Relaxed surfaces of Mg2AsN3 (Cmc21)

Miller indices refer to the conventional cell with roughly a = 10.0 Å, b = 5.8 Å, c = 5.1 Å. A slab's termination, or an adsorbate's site, needn't be the most stable one. Unless it was free, the lattice is the bulk crystal's, which may come from another functional.

A (101) slab (20 As, 40 Mg and 60 N atoms), relaxed in r2SCAN with the first 48 atoms held:
120
Lattice="11.1341 0 0 0 11.4895 0 0 0 25.5494" pbc="T T F"
Mg 0.453 3.809 10.622
Mg 6.02 4.808 10.622
Mg 0.453 9.554 10.622
Mg 6.02 10.553 10.622
N 4.246 3.634 10.772
N 9.813 4.984 10.772
N 4.246 9.378 10.772
N 9.813 10.728 10.772
As 10.117 0.957 11.37
As 4.55 1.915 11.37
As 10.117 6.702 11.37
As 4.55 7.66 11.37
N 3.029 1.082 11.652
N 8.596 1.79 11.652
N 3.029 6.827 11.652
N 8.596 7.535 11.652
Mg 8.644 3.809 12.114
Mg 3.077 4.808 12.114
Mg 8.644 9.554 12.114
Mg 3.077 10.553 12.114
N 1.247 3.954 12.555
N 6.814 4.663 12.555
N 1.247 9.699 12.555
N 6.814 10.407 12.555
Mg 7.159 0.936 12.867
Mg 1.592 1.936 12.867
Mg 7.159 6.681 12.867
Mg 1.592 7.681 12.867
N 10.953 0.761 13.018
N 5.385 2.111 13.018
N 10.953 6.506 13.018
N 5.385 7.856 13.018
As 5.689 3.83 13.616
As 0.122 4.787 13.616
As 5.689 9.574 13.616
As 0.122 10.532 13.616
N 9.735 3.954 13.898
N 4.168 4.663 13.898
N 9.735 9.699 13.898
N 4.168 10.407 13.898
Mg 4.216 0.936 14.36
Mg 9.783 1.936 14.36
Mg 4.216 6.681 14.36
Mg 9.783 7.681 14.36
N 7.953 1.082 14.801
N 2.386 1.79 14.801
N 7.953 6.827 14.801
N 2.386 7.535 14.801
Mg 0.939 9.725 7.731
Mg 6.545 10.533 7.692
N 7.065 1.071 7.795
Mg 6.463 3.357 7.811
Mg 0.814 5.039 7.821
N 1.696 7.716 7.782
N 10.225 4.114 8.058
N 4.75 4.45 8.063
N 10.149 9.748 8.072
N 4.608 10.413 8.057
N 8.491 0.863 8.438
N 2.922 7.749 8.388
Mg 4.783 0.906 8.514
N 3.117 2.028 8.525
Mg 10.053 2.187 8.51
Mg 4.543 6.377 8.497
N 8.614 6.564 8.532
Mg 10.174 7.778 8.529
As 3.476 3.653 9.024
As 8.985 4.941 9.045
As 3.484 9.579 9.069
As 8.995 10.609 9.064
N 7.472 9.728 9.317
N 1.928 10.389 9.348
N 7.572 3.897 9.408
N 2.026 4.703 9.359
Mg 1.959 0.958 9.801
Mg 7.486 7.675 9.801
Mg 7.47 1.885 9.926
Mg 1.908 6.676 9.94
N 0.059 1.78 10.226
N 5.611 6.834 10.224
N 0.109 7.55 10.317
N 5.682 1.045 10.391
Mg 8.26 4.811 15.038
Mg 2.697 9.552 15.046
Mg 2.723 3.832 15.076
Mg 8.287 10.53 15.078
N 6.506 3.635 15.284
N 0.948 4.985 15.253
N 6.512 9.374 15.252
N 0.938 10.729 15.28
As 1.286 0.956 15.889
As 6.852 1.919 15.888
As 1.259 6.706 15.901
As 6.827 7.654 15.902
N 5.289 6.834 16.134
N 10.857 7.53 16.136
N 5.338 1.061 16.168
N 10.903 1.808 16.165
Mg 10.873 3.806 16.485
Mg 5.32 10.555 16.503
Mg 5.314 4.849 16.731
Mg 10.88 9.512 16.736
N 3.494 3.892 17.065
N 9.18 4.721 17.1
N 3.616 9.642 17.1
N 9.06 10.469 17.063
Mg 9.404 0.941 17.194
Mg 3.841 1.93 17.196
Mg 9.316 6.735 17.177
Mg 3.75 7.627 17.178
N 2.275 0.682 17.404
N 7.842 2.191 17.403
N 2.183 6.378 17.417
N 7.749 7.983 17.418
As 7.807 3.929 17.858
As 2.243 10.434 17.86
As 2.242 4.669 18.04
As 7.808 9.693 18.044
N 6.421 4.631 18.434
N 0.858 9.729 18.435

A (023) slab (16 As, 32 Mg and 48 N atoms), relaxed in r2SCAN with the first 36 atoms held:
96
Lattice="9.9299 0 0 4.9649 9.981 0 0 0 25.9153" pbc="T T F"
As 4.965 4.631 10.856
Mg 8.28 4.612 10.864
Mg 11.58 4.612 10.864
N 4.965 2.809 11.144
N 9.93 7.874 11.101
N 6.448 8.269 11.141
N 13.411 8.269 11.141
As 4.965 9.209 11.098
Mg 8.28 9.225 11.085
Mg 11.58 9.225 11.085
N 1.484 2.65 11.508
N 8.446 2.65 11.508
Mg 3.315 2.132 12.314
Mg 6.615 2.132 12.314
As 9.93 2.151 12.306
Mg 6.615 6.745 12.534
As 9.93 6.729 12.547
Mg 13.245 6.745 12.534
N 9.93 0.329 12.594
N 4.965 5.394 12.55
N 8.446 5.789 12.59
N 11.413 5.789 12.59
N 3.481 0.17 12.958
N 6.448 0.17 12.958
Mg 6.615 9.633 13.763
Mg 13.245 9.633 13.763
As 9.93 9.652 13.755
N 9.93 2.914 14
N 3.481 3.309 14.04
N 6.448 3.309 14.04
As 4.965 4.249 13.997
Mg 8.28 4.265 13.984
Mg 11.58 4.265 13.984
N 9.93 7.83 14.043
N 6.448 7.671 14.407
N 13.411 7.671 14.407
N 1.536 0.25 7.439
Mg 8.218 9.464 8.005
N 4.991 2.86 8.137
As 5.175 9.36 8.054
Mg 11.873 9.444 8.187
N 8.46 3.256 8.275
N 11.458 3.368 8.255
Mg 3.383 4.012 8.327
Mg 6.611 3.985 8.33
N 4.928 7.659 8.276
As 9.944 4.059 8.45
N 8.442 7.592 8.595
N 11.452 7.603 8.626
Mg 1.657 1.558 9.295
Mg 6.622 7.091 9.389
Mg 13.268 7.078 9.431
As 9.93 7.16 9.358
As 4.986 1.775 9.521
N 3.558 0.733 9.626
N 6.502 0.79 9.618
N 9.836 0.368 9.664
Mg 8.311 1.74 9.686
N 9.922 5.33 9.732
N 3.485 5.129 10.039
N 6.453 5.13 10.027
As 4.964 7.149 15.171
Mg 8.266 7.202 15.229
Mg 11.594 7.201 15.228
Mg 3.313 1.725 15.354
Mg 6.617 1.728 15.358
N 4.966 0.406 15.466
N 1.49 0.846 15.521
N 8.438 0.845 15.519
As 9.929 1.804 15.452
N 4.966 5.323 15.495
N 8.418 5.246 15.829
N 11.441 5.245 15.83
Mg 3.267 4.635 16.681
Mg 6.663 4.637 16.682
As 9.929 4.833 16.698
N 9.929 2.993 16.865
N 4.965 7.843 16.866
N 8.392 8.368 17.001
N 11.468 8.367 17.001
Mg 6.439 9.299 17.022
As 9.93 9.252 17.005
Mg 13.42 9.299 17.022
N 3.432 2.67 17.344
N 6.499 2.67 17.345
As 4.965 2.02 17.844
Mg 1.467 1.986 17.906
Mg 8.463 1.987 17.91
N 9.929 0.524 18.135
As 4.965 6.532 18.138
Mg 8.304 6.658 18.154
Mg 11.556 6.656 18.153
N 9.929 5.517 18.312
N 4.966 0.4 18.43
N 3.446 5.859 18.407
N 6.484 5.86 18.408

A (313) slab (16 As, 32 Mg and 48 N atoms), relaxed in r2SCAN with the first 36 atoms held:
96
Lattice="9.9451 0 0 4.9573 9.9696 0 0 0 25.7607" pbc="T T F"
Mg 4.955 8.462 10.864
As 8.286 8.451 10.874
Mg 11.58 8.454 10.869
N 8.126 1.974 10.97
Mg 3.343 3.047 11.116
Mg 9.967 3.039 11.121
As 6.637 3.053 11.116
N 5.175 2.082 11.178
N 1.688 1.826 11.328
N 11.774 6.377 11.311
N 8.267 6.762 11.356
N 4.781 6.505 11.507
As 3.318 5.975 12.323
Mg 6.613 5.979 12.318
Mg 9.933 5.987 12.313
N 8.116 9.468 12.419
As 1.669 0.578 12.564
Mg 5 0.564 12.57
Mg 8.32 0.572 12.565
N 5.164 9.576 12.627
N 6.807 3.902 12.76
N 3.299 4.287 12.805
N 11.623 9.32 12.777
N 9.758 4.03 12.955
Mg 4.965 3.512 13.762
As 8.296 3.5 13.772
Mg 11.59 3.504 13.766
N 13.093 6.993 13.868
Mg 4.99 8.058 14.018
Mg 8.31 8.066 14.014
As 11.604 8.073 14.013
N 10.142 7.101 14.076
N 1.839 1.427 14.208
N 6.656 6.845 14.226
N 8.277 1.811 14.254
N 4.791 1.555 14.404
N 4.841 4.099 7.512
Mg 6.477 3.159 8.036
As 3.378 3.388 8.041
N 8.128 6.838 8.064
Mg 10.401 3.237 8.161
N 5.105 7.161 8.238
N 6.774 1.242 8.387
N 11.634 6.857 8.447
Mg 9.888 7.773 8.371
Mg 13.257 8.016 8.357
As 6.69 7.643 8.47
N 9.763 1.483 8.647
N 3.22 1.742 8.618
As 8.218 0.975 9.346
Mg 1.584 0.9 9.449
Mg 5.002 0.953 9.379
Mg 4.955 5.382 9.373
N 3.087 4.471 9.605
N 10.152 4.578 9.641
As 11.627 5.589 9.639
Mg 8.319 5.483 9.685
N 6.689 4.279 9.826
N 6.792 8.83 9.857
N 13.248 9.261 9.942
N 9.735 8.968 10.027
As 3.321 0.956 15.201
Mg 6.629 1.049 15.151
Mg 9.984 1.145 15.314
N 8.098 4.503 15.346
Mg 9.949 5.532 15.398
Mg 3.256 5.607 15.397
As 6.637 5.615 15.463
N 11.597 4.375 15.619
N 5.122 4.694 15.657
N 11.77 8.954 15.655
N 8.287 9.237 15.694
N 4.812 9.104 15.825
N 3.162 1.908 16.72
Mg 9.934 8.468 16.691
As 13.301 8.608 16.658
Mg 6.595 8.545 16.796
Mg 4.826 3.037 16.859
As 1.904 3.236 16.985
N 6.619 2.079 17.131
N 6.752 6.455 17.127
N 13.21 6.93 17.119
N 10.279 2.336 17.151
Mg 8.385 3.189 17.161
N 9.77 6.51 17.334
Mg 4.734 5.708 17.701
Mg 11.686 5.875 17.928
As 6.592 0.609 18.038
As 8.28 5.865 17.993
N 2.972 4.212 18.09
N 13.136 9.809 18.06
Mg 3.329 0.52 18.312
Mg 10.056 0.676 18.353
N 10.148 9.716 18.388
N 6.632 9.525 18.546
N 8.058 4.426 18.802

A (223) slab (16 As, 32 Mg and 48 N atoms), relaxed in r2SCAN with the first 39 atoms held:
96
Lattice="5.736 0 0 2.8416 18.0001 0 0 0 26.1818" pbc="T T F"
Mg 3.839 7.023 10.867
N 1.051 1.424 11.086
Mg 1.9 11.21 11.079
Mg 3.818 15.332 11.334
N 4.994 5.401 11.439
Mg 4.774 1.519 11.546
N 6.478 9.594 11.646
As 0.959 5.664 11.788
As 4.777 9.821 12.02
N 4.685 13.572 11.999
N 6.776 17.618 12.023
N 1.82 4.056 12.065
Mg 6.698 13.963 12.259
Mg 1.918 0.149 12.47
N 3.91 8.363 12.477
Mg 3.836 4.272 12.725
N 2.117 12.341 12.83
Mg 1.897 8.458 12.937
N 3.601 16.534 13.037
As 3.818 12.603 13.18
N 4.703 2.512 13.39
N 1.057 6.557 13.415
As 7.636 16.76 13.412
N 4.679 10.995 13.456
Mg 0.98 2.902 13.65
Mg 4.777 7.089 13.862
N 6.769 15.303 13.869
Mg 6.695 11.211 14.117
N 2.135 1.28 14.221
Mg 4.756 15.398 14.328
N 3.619 5.473 14.429
As 3.836 1.543 14.571
As 1.918 5.7 14.803
N 1.826 9.451 14.781
N 3.916 13.497 14.806
N 7.538 17.935 14.848
Mg 3.839 9.842 15.041
N 1.051 4.242 15.26
Mg 7.636 14.028 15.253
Mg 4.657 12.858 7.411
N 6.313 14.212 7.697
N 6.499 6.867 7.776
N 4.761 10.994 7.991
As 4.858 6.883 8.107
N 3.803 5.554 8.346
Mg 6.707 11.106 8.33
Mg 4.842 15.316 8.441
Mg 1.813 5.415 8.655
N 2.165 9.659 8.701
N 3.483 13.859 8.706
Mg 4.803 1.909 8.861
As 3.827 9.893 8.985
As 7.46 13.936 9.038
N 0.798 3.501 9.164
N 4.633 8.258 9.322
N 7.629 17.932 9.253
Mg 0.99 0.014 9.695
Mg 4.744 4.415 9.721
Mg 6.781 8.283 9.659
N 6.798 12.522 9.85
N 5.045 16.523 10.007
N 3.584 2.752 10.212
Mg 4.722 12.549 10.153
As 6.779 16.815 10.325
As 1.827 2.92 10.517
N 1.839 6.56 10.588
N 7.546 15.197 10.561
N 3.92 10.703 10.695
Mg 0.935 0.186 15.451
Mg 4.789 4.221 15.606
N 4.985 8.297 15.798
N 6.503 12.361 15.812
As 6.777 8.552 16.074
N 3.926 2.434 16.191
N 1.819 6.869 16.249
As 4.827 12.655 16.237
N 4.763 16.575 16.404
Mg 3.832 6.86 16.558
Mg 6.838 16.811 16.573
Mg 1.889 2.915 16.703
N 3.932 11.177 16.678
N 7.931 15.186 16.914
Mg 1.94 11.173 16.963
As 3.86 15.221 17.082
N 0.728 1.315 17.162
N 4.769 5.468 17.584
N 6.918 9.389 17.632
Mg 4.966 9.749 17.583
N 4.811 13.862 17.564
As 4.798 1.578 17.677
Mg 1 5.607 17.674
Mg 1.982 0.099 18.077
N 3.928 0.155 18.088
N 2.21 4.216 18.323
As 3.891 4.222 18.43
N 4.86 2.891 18.918

A (111) slab (6 As, 12 Mg and 18 N atoms), relaxed in r2SCAN with the first 12 atoms held:
36
Lattice="5.736 0 0 2.8592 7.0776 0 0 0 24.3306" pbc="T T F"
Mg 3.836 6.604 10.699
N 3.934 1.903 10.925
Mg 1.918 2.512 11.259
N 4.703 5.009 11.696
Mg 6.716 5.443 11.874
N 0.76 1.039 12.132
As 4.795 1.335 12.455
N 2.135 3.965 12.753
As 3.836 4.291 13.045
N 6.787 7.073 13.19
Mg 1.915 0.179 13.621
N 4.696 2.769 13.632
Mg 4.665 3.396 7.361
N 6.293 4.771 7.371
Mg 4.815 6.023 7.871
N 4.78 1.574 8.139
N 3.474 4.597 8.425
Mg 0.96 1.903 8.601
As 7.449 4.78 8.738
N 2.171 0.444 9.15
As 3.909 0.767 9.435
N 6.784 3.511 9.786
N 7.527 6.275 9.966
Mg 4.716 3.698 10.135
Mg 6.675 3.131 14.173
N 3.951 5.495 14.433
Mg 7.616 6.053 14.837
N 1.934 1.762 15.386
Mg 4.002 1.985 15.562
N 6.473 4.559 15.604
As 4.815 4.92 16.065
N 5.125 0.464 16.17
As 1.053 0.56 16.33
Mg 1.992 3.574 16.754
N 3.937 3.617 16.754
N 4.956 6.453 17.004
